Relaxed surfaces of Nb2TiCu (P4/nmm)

Miller indices refer to the conventional cell with roughly a = 3.2 Å, c = 24.9 Å. A slab's termination, or an adsorbate's site, needn't be the most stable one. Unless it was free, the lattice is the bulk crystal's, which may come from another functional.

A (001) slab (4 Cu, 8 Nb and 4 Ti atoms), relaxed in r2SCAN with the first 10 atoms held:
16
Lattice="3.2274 0 0 0 3.2274 0 0 0 38.2894" pbc="T T F"
Cu 0.807 0.807 11.787
Cu 2.421 2.421 13.051
Ti 0.807 0.807 14.439
Nb 2.421 2.421 16.091
Nb 0.807 0.807 17.726
Nb 2.421 2.421 19.436
Nb 0.807 0.807 21.142
Nb 2.421 2.421 22.808
Nb 0.807 0.807 24.515
Nb 2.421 2.421 26.224
Cu 2.421 2.421 7.461
Ti 0.807 0.807 8.756
Ti 2.421 2.421 10.423
Nb 0.807 0.807 27.866
Ti 2.421 2.421 29.478
Cu 0.807 0.807 30.823

A (001) slab (4 Cu, 8 Nb and 4 Ti atoms), relaxed in r2SCAN with the first 10 atoms held:
16
Lattice="3.2274 0 0 0 3.2274 0 0 0 38.1659" pbc="T T F"
Ti 2.421 2.421 11.681
Cu 0.807 0.807 13.051
Cu 2.421 2.421 14.315
Ti 0.807 0.807 15.703
Nb 2.421 2.421 17.356
Nb 0.807 0.807 18.99
Nb 2.421 2.421 20.7
Nb 0.807 0.807 22.407
Nb 2.421 2.421 24.072
Nb 0.807 0.807 25.779
Cu 0.807 0.807 7.545
Cu 2.421 2.421 8.605
Ti 0.807 0.807 10.022
Nb 2.421 2.421 27.497
Nb 0.807 0.807 29.155
Ti 2.421 2.421 30.687

A (110) slab (20 Cu, 40 Nb and 20 Ti atoms), relaxed in r2SCAN:
80
Lattice="4.5643 0 0 0 24.7735 0 0 0 23.9086" pbc="T T F"
Nb 0 0.804 7.31
Nb 0 4.222 7.331
Nb 2.282 20.551 7.331
Nb 2.282 23.969 7.31
Nb 2.282 2.518 7.352
Nb 2.282 5.775 7.424
Nb 0 18.998 7.424
Nb 0 22.256 7.352
Ti 0 7.509 7.512
Ti 2.282 17.264 7.512
Cu 2.282 8.843 7.586
Cu 0 10.199 7.596
Cu 2.282 14.574 7.596
Cu 0 15.93 7.586
Ti 2.282 11.474 7.703
Ti 0 13.3 7.703
Nb 2.282 0.813 9.577
Nb 0 2.491 9.576
Nb 2.282 4.169 9.618
Nb 0 5.801 9.631
Nb 2.282 18.973 9.631
Nb 0 20.605 9.618
Nb 2.282 22.282 9.576
Nb 0 23.961 9.577
Ti 2.282 7.422 9.689
Cu 0 8.835 9.73
Cu 2.282 15.938 9.73
Ti 0 17.351 9.689
Cu 2.282 10.107 9.797
Ti 0 11.544 9.761
Ti 2.282 13.23 9.761
Cu 0 14.666 9.797
Nb 0 0.803 11.954
Nb 2.282 2.483 11.954
Nb 0 4.144 11.954
Nb 2.282 5.749 11.954
Ti 0 7.41 11.954
Cu 2.282 8.815 11.954
Cu 0 10.101 11.954
Ti 2.282 11.534 11.954
Ti 0 13.24 11.954
Cu 2.282 14.672 11.954
Cu 0 15.959 11.954
Ti 2.282 17.363 11.954
Nb 0 19.025 11.954
Nb 2.282 20.63 11.954
Nb 0 22.291 11.954
Nb 2.282 23.97 11.954
Cu 2.282 10.107 14.111
Ti 0 11.544 14.148
Ti 2.282 13.23 14.148
Cu 0 14.666 14.111
Ti 2.282 7.422 14.22
Cu 0 8.835 14.178
Cu 2.282 15.938 14.178
Ti 0 17.351 14.22
Nb 2.282 0.813 14.332
Nb 0 2.491 14.333
Nb 2.282 4.169 14.291
Nb 0 5.801 14.278
Nb 2.282 18.973 14.278
Nb 0 20.605 14.291
Nb 2.282 22.282 14.333
Nb 0 23.961 14.332
Ti 2.282 11.474 16.205
Ti 0 13.3 16.205
Cu 2.282 8.843 16.322
Cu 0 10.199 16.313
Cu 2.282 14.574 16.313
Cu 0 15.93 16.322
Ti 0 7.509 16.397
Ti 2.282 17.264 16.397
Nb 2.282 5.775 16.485
Nb 0 18.998 16.485
Nb 0 0.804 16.599
Nb 2.282 2.518 16.557
Nb 0 4.222 16.577
Nb 2.282 20.551 16.577
Nb 0 22.256 16.557
Nb 2.282 23.969 16.599

A (108) slab (20 Cu, 40 Nb and 20 Ti atoms), relaxed in r2SCAN with the first 18 atoms held:
80
Lattice="3.2274 0 0 0 35.7822 0 0 0 24.5392" pbc="T T F"
Ti 0.807 28.774 10.446
Ti 2.421 5.529 11.859
Nb 0.807 7.838 11.934
Cu 0.807 3.404 11.975
Nb 2.421 10.134 11.997
Nb 0.807 12.482 12.113
Cu 2.421 1.365 12.18
Nb 2.421 14.828 12.227
Ti 2.421 32.722 12.23
Nb 0.807 17.146 12.312
Ti 0.807 35.034 12.309
Nb 2.421 19.492 12.426
Cu 0.807 30.61 12.359
Nb 0.807 21.84 12.543
Nb 2.421 24.136 12.605
Cu 2.421 28.57 12.564
Ti 0.807 26.445 12.68
Ti 2.421 3.201 14.093
Nb 0.807 12.708 7.521
Ti 2.421 10.255 7.593
Nb 2.421 14.998 7.603
Cu 0.807 7.844 7.666
Nb 0.807 17.334 7.688
Nb 2.421 19.667 7.792
Ti 2.421 1.349 7.914
Cu 2.421 5.857 7.899
Nb 0.807 21.975 7.857
Ti 0.807 3.654 7.983
Nb 2.421 24.263 7.975
Nb 0.807 26.57 8.082
Nb 2.421 28.739 8.12
Cu 0.807 34.903 8.053
Ti 0.807 30.916 8.284
Cu 2.421 33 8.275
Ti 2.421 7.844 9.652
Nb 0.807 10.206 9.696
Nb 2.421 12.568 9.744
Cu 0.807 5.627 9.778
Nb 0.807 14.902 9.866
Cu 2.421 3.61 9.999
Nb 2.421 17.251 9.958
Ti 2.421 34.994 10.03
Ti 0.807 1.509 10.137
Nb 0.807 19.578 10.063
Nb 2.421 21.899 10.159
Cu 0.807 32.834 10.17
Nb 0.807 24.209 10.279
Cu 2.421 30.851 10.345
Nb 2.421 26.489 10.372
Cu 0.807 1.124 14.194
Nb 0.807 5.485 14.168
Nb 2.421 7.766 14.26
Nb 0.807 10.075 14.38
Ti 2.421 30.466 14.402
Cu 2.421 34.923 14.369
Nb 2.421 12.396 14.476
Cu 0.807 28.365 14.54
Ti 0.807 32.763 14.509
Nb 0.807 14.724 14.581
Nb 2.421 17.072 14.674
Nb 0.807 19.406 14.795
Nb 2.421 21.768 14.843
Cu 2.421 26.348 14.761
Ti 0.807 24.13 14.887
Ti 2.421 1.058 16.255
Cu 0.807 34.756 16.264
Nb 0.807 3.236 16.419
Nb 2.421 5.405 16.458
Cu 2.421 32.854 16.486
Nb 0.807 7.711 16.564
Cu 0.807 26.118 16.64
Ti 2.421 28.32 16.556
Ti 0.807 30.625 16.625
Nb 2.421 10 16.682
Nb 0.807 12.308 16.747
Nb 2.421 14.641 16.851
Nb 0.807 16.976 16.937
Ti 0.807 21.72 16.946
Cu 2.421 24.131 16.873
Nb 2.421 19.266 17.018

A (111) slab (20 Cu, 40 Nb and 20 Ti atoms), relaxed in r2SCAN with the first 30 atoms held:
80
Lattice="4.5643 0 0 2.2821 24.8784 0 0 0 26.0266" pbc="T T F"
Nb 4.564 23.526 10.924
Nb 4.564 0.306 11.077
Nb 2.282 2.005 11.233
Nb 4.564 3.708 11.39
Nb 2.282 5.336 11.54
Ti 4.564 6.981 11.692
Cu 2.282 8.363 11.819
Cu 4.564 9.622 11.935
Ti 2.282 10.986 12.061
Ti 4.564 12.637 12.213
Cu 2.282 14 12.338
Cu 4.564 15.259 12.454
Ti 2.282 16.641 12.582
Nb 4.564 18.287 12.733
Nb 2.282 19.914 12.883
Nb 4.564 21.617 13.04
Nb 2.282 23.316 13.197
Nb 2.282 0.097 13.349
Nb 4.564 1.796 13.506
Nb 2.282 3.499 13.663
Nb 4.564 5.126 13.813
Ti 2.282 6.772 13.964
Cu 4.564 8.154 14.092
Cu 2.282 9.413 14.208
Ti 4.564 10.776 14.333
Ti 2.282 12.427 14.485
Cu 4.564 13.791 14.611
Cu 2.282 15.05 14.727
Ti 4.564 16.431 14.854
Nb 2.282 18.077 15.006
Cu 4.564 10.065 7.755
Ti 2.282 11.351 7.818
Ti 4.564 13.115 7.948
Cu 2.282 14.38 7.963
Cu 4.564 15.726 8.084
Ti 2.282 17.063 8.149
Nb 4.564 18.813 8.25
Nb 2.282 20.374 8.316
Nb 4.564 22.072 8.519
Nb 2.282 23.782 8.658
Nb 2.282 0.49 8.823
Nb 4.564 2.195 9.013
Nb 2.282 3.9 9.122
Nb 4.564 5.439 9.319
Ti 2.282 7.154 9.495
Cu 4.564 8.467 9.593
Cu 2.282 9.754 9.703
Ti 4.564 11.18 9.88
Ti 2.282 12.849 10.017
Cu 4.564 14.244 10.177
Cu 2.282 15.51 10.226
Ti 4.564 16.907 10.32
Nb 2.282 18.526 10.433
Nb 4.564 20.159 10.587
Nb 2.282 21.843 10.719
Nb 4.564 19.721 15.177
Nb 2.282 21.4 15.372
Nb 4.564 23.097 15.53
Nb 2.282 24.733 15.684
Nb 2.282 1.546 15.847
Nb 4.564 3.223 15.959
Nb 2.282 4.868 16.079
Ti 4.564 6.519 16.18
Cu 2.282 7.933 16.395
Cu 4.564 9.263 16.433
Ti 2.282 10.521 16.428
Ti 4.564 12.302 16.583
Cu 2.282 13.556 16.77
Cu 4.564 14.916 16.884
Ti 2.282 16.239 17.019
Nb 4.564 17.953 17.223
Nb 2.282 19.492 17.444
Nb 4.564 21.188 17.581
Nb 2.282 22.891 17.777
Nb 4.564 24.498 17.928
Nb 4.564 1.317 18.049
Nb 2.282 3.028 18.234
Nb 4.564 4.577 18.276
Ti 2.282 6.242 18.319
Cu 4.564 7.659 18.286

A (112) slab (20 Cu, 40 Nb and 20 Ti atoms), relaxed in r2SCAN:
80
Lattice="4.5643 0 0 0 25.1904 0 0 0 26.9914" pbc="T T F"
Cu 0 15.439 7.901
Ti 2.282 16.82 7.966
Nb 0 18.449 8.133
Nb 2.282 19.984 8.278
Nb 0 21.676 8.569
Nb 2.282 23.341 8.791
Cu 2.282 9.477 8.969
Nb 0 24.927 9.045
Ti 0 10.748 9.183
Nb 2.282 1.436 9.351
Ti 2.282 12.471 9.502
Nb 0 3.118 9.59
Cu 0 13.717 9.622
Cu 2.282 15.031 9.786
Nb 2.282 4.639 9.939
Ti 0 16.411 10.108
Ti 0 6.348 10.302
Nb 2.282 18.034 10.325
Cu 2.282 7.645 10.573
Nb 0 19.642 10.555
Cu 0 8.916 10.835
Nb 2.282 21.296 10.768
Nb 0 22.951 11.036
Ti 2.282 10.332 11.211
Nb 2.282 24.557 11.28
Nb 0 1.028 11.533
Ti 0 11.994 11.535
Nb 2.282 2.669 11.839
Cu 2.282 13.413 11.824
Nb 0 4.276 12.111
Cu 0 14.642 12.055
Ti 2.282 16.022 12.312
Ti 2.282 5.876 12.446
Nb 0 17.646 12.611
Cu 0 7.254 12.735
Nb 2.282 19.242 12.853
Cu 2.282 8.495 13.035
Nb 0 20.883 13.114
Ti 0 9.891 13.322
Nb 2.282 22.533 13.37
Nb 0 24.126 13.621
Ti 2.282 11.578 13.669
Nb 2.282 0.586 13.878
Cu 0 12.974 13.956
Nb 0 2.227 14.138
Cu 2.282 14.215 14.256
Nb 2.282 3.823 14.38
Ti 0 15.592 14.545
Ti 0 5.447 14.679
Cu 2.282 6.826 14.937
Nb 2.282 17.193 14.88
Cu 0 8.056 15.168
Nb 0 18.8 15.153
Ti 2.282 9.475 15.456
Nb 2.282 20.441 15.458
Nb 0 22.102 15.712
Ti 0 11.137 15.781
Nb 2.282 23.708 15.955
Nb 0 0.173 16.223
Cu 2.282 12.553 16.157
Nb 2.282 1.827 16.437
Cu 0 13.823 16.418
Nb 0 3.435 16.667
Ti 2.282 15.121 16.689
Ti 2.282 5.058 16.884
Nb 0 16.83 17.052
Cu 0 6.437 17.205
Cu 2.282 7.752 17.37
Nb 2.282 18.351 17.402
Ti 0 8.998 17.49
Nb 0 20.033 17.64
Ti 2.282 10.721 17.809
Nb 2.282 21.732 17.946
Cu 0 11.992 18.023
Nb 0 23.319 18.2
Nb 2.282 24.983 18.422
Nb 0 1.484 18.713
Nb 2.282 3.02 18.858
Ti 0 4.649 19.025
Cu 2.282 6.03 19.09
